Relaxed surfaces of SiC (Pnnm)

Miller indices refer to the conventional cell with roughly a = 5.1 Å, b = 16.2 Å, c = 3.1 Å. A slab's termination, or an adsorbate's site, needn't be the most stable one. Unless it was free, the lattice is the bulk crystal's, which may come from another functional.

A (010) slab (12 C and 12 Si atoms), relaxed in r2SCAN:
24
Lattice="3.0787 0 0 0 5.0921 0 0 0 27.8552" pbc="T T F"
C 1.539 1.622 6.927
Si 1.539 3.345 7.07
Si 0 0.966 7.639
C 0 4.156 7.665
C 0 1.54 9.492
Si 0 3.438 9.501
Si 1.539 0.915 10.361
C 1.539 4.092 10.36
Si 1.539 3.443 12.149
C 1.539 1.553 12.151
Si 0 0.904 12.991
C 0 4.088 12.981
C 0 1.004 14.874
Si 0 4.189 14.864
Si 1.539 1.649 15.706
C 1.539 3.539 15.704
C 1.539 1 17.495
Si 1.539 4.177 17.494
Si 0 1.654 18.354
C 0 3.552 18.363
C 0 0.936 20.19
Si 0 4.127 20.216
Si 1.539 1.747 20.785
C 1.539 3.47 20.928

A (100) slab (36 C and 36 Si atoms), relaxed in r2SCAN:
72
Lattice="3.0787 0 0 0 16.0144 0 0 0 27.2035" pbc="T T F"
Si 1.539 3.523 6.778
C 0 9.752 7.031
Si 0 0.786 7.13
C 0 15.094 7.079
Si 0 6.19 7.211
C 1.539 12.427 7.222
C 1.539 7.077 7.441
C 1.539 1.759 7.473
C 0 4.404 7.492
Si 1.539 9 7.521
Si 0 11.503 7.528
Si 1.539 14.227 7.545
Si 1.539 1.775 9.428
Si 0 4.418 9.442
Si 1.539 7.119 9.49
C 1.539 14.226 9.516
C 1.539 8.922 9.553
C 0 11.559 9.561
C 0 0.946 10.045
C 0 6.214 10.044
C 1.539 3.554 10.051
Si 0 9.783 10.142
Si 1.539 12.445 10.13
Si 0 15.06 10.126
Si 0 0.93 11.966
Si 1.539 3.555 11.979
Si 0 6.225 11.973
C 0 9.795 12.061
C 1.539 12.458 12.073
C 0 15.08 12.062
C 1.539 1.781 12.608
C 0 4.445 12.586
C 1.539 7.07 12.586
Si 1.539 8.954 12.692
Si 0 11.58 12.686
Si 1.539 14.236 12.689
Si 1.539 1.778 14.514
Si 0 4.435 14.518
Si 1.539 7.061 14.511
C 1.539 8.945 14.617
C 0 11.57 14.617
C 1.539 14.234 14.596
C 0 0.934 15.141
C 1.539 3.557 15.131
C 0 6.22 15.143
Si 0 9.79 15.23
Si 1.539 12.46 15.225
Si 0 15.085 15.238
Si 0 0.955 17.078
Si 1.539 3.569 17.073
Si 0 6.231 17.061
C 0 9.8 17.16
C 1.539 12.46 17.153
C 0 15.069 17.158
C 0 4.455 17.643
C 1.539 1.789 17.687
C 1.539 7.093 17.651
Si 1.539 8.895 17.714
Si 0 11.596 17.762
Si 1.539 14.24 17.776
Si 1.539 1.788 19.659
Si 0 4.512 19.675
Si 1.539 7.014 19.683
C 0 11.61 19.711
C 1.539 14.255 19.731
C 1.539 8.938 19.763
C 1.539 3.587 19.982
Si 0 9.824 19.992
C 0 0.92 20.124
Si 0 15.228 20.074
C 0 6.262 20.172
Si 1.539 12.492 20.425

A (031) slab (48 C and 48 Si atoms), relaxed in r2SCAN:
96
Lattice="5.0921 0 0 0 18.4868 0 0 0 22.6597" pbc="T T F"
C 3.518 2.322 6.989
C 3.537 5.36 6.952
C 4.113 8.506 6.958
C 4.12 11.565 6.989
C 4.101 14.603 6.952
C 3.525 17.749 6.958
Si 1.797 2.308 7.133
Si 1.799 5.335 7.097
Si 0.737 8.496 7.128
Si 0.749 11.552 7.133
Si 0.747 14.578 7.097
Si 1.809 17.739 7.128
C 0.983 0.779 7.731
Si 4.174 0.785 7.701
C 0.972 3.838 7.742
Si 4.18 3.857 7.71
Si 3.472 7.007 7.736
C 1.563 10.023 7.731
Si 3.464 10.029 7.701
C 1.574 13.081 7.742
Si 3.458 13.101 7.71
Si 4.166 16.25 7.736
C 1.538 7.013 7.787
C 1.008 16.257 7.787
Si 1.681 3.809 9.548
C 3.58 3.821 9.541
Si 0.865 13.052 9.548
C 4.058 13.064 9.541
Si 1.688 0.769 9.569
C 3.587 0.778 9.558
Si 0.864 6.941 9.569
C 4.073 6.946 9.554
Si 0.858 10.013 9.569
C 4.052 10.021 9.558
Si 1.682 16.185 9.569
C 3.565 16.189 9.554
C 1.013 2.305 10.427
Si 4.207 2.319 10.437
C 1.517 8.483 10.437
Si 3.428 8.488 10.433
C 1.533 11.548 10.427
Si 3.431 11.562 10.437
C 1.03 17.727 10.437
Si 4.21 17.731 10.433
C 1.527 5.443 10.453
Si 3.443 5.447 10.459
C 1.019 14.687 10.453
Si 4.195 14.691 10.459
Si 1.649 2.273 12.201
C 3.565 2.277 12.206
Si 0.885 5.401 12.223
C 4.079 5.415 12.233
Si 0.882 8.476 12.227
C 4.063 8.48 12.223
Si 0.897 11.516 12.201
C 4.073 11.52 12.206
Si 1.661 14.645 12.223
C 3.559 14.659 12.233
Si 1.664 17.719 12.227
C 3.576 17.724 12.223
C 1.019 0.775 13.106
Si 4.228 0.779 13.091
C 1.512 3.899 13.118
Si 3.411 3.912 13.111
C 1.506 6.943 13.102
Si 3.405 6.951 13.091
C 1.527 10.018 13.106
Si 3.411 10.022 13.091
C 1.034 13.143 13.118
Si 4.227 13.155 13.111
C 1.04 16.186 13.102
Si 4.234 16.195 13.091
Si 1.62 0.713 14.923
C 3.555 0.707 14.873
Si 0.912 3.863 14.949
C 4.12 3.883 14.917
C 4.109 6.941 14.928
Si 0.926 9.957 14.923
C 4.084 9.95 14.873
Si 1.634 13.106 14.949
C 3.518 13.126 14.917
C 3.529 16.184 14.928
Si 0.918 6.935 14.959
Si 1.628 16.179 14.959
Si 3.295 5.412 15.526
Si 3.283 8.468 15.531
Si 4.343 14.655 15.526
Si 4.355 17.712 15.531
Si 3.293 2.386 15.563
Si 4.345 11.629 15.563
C 1.555 2.36 15.707
C 1.574 5.398 15.671
C 1.567 8.458 15.702
C 0.991 11.604 15.707
C 0.972 14.642 15.671
C 0.979 17.702 15.702
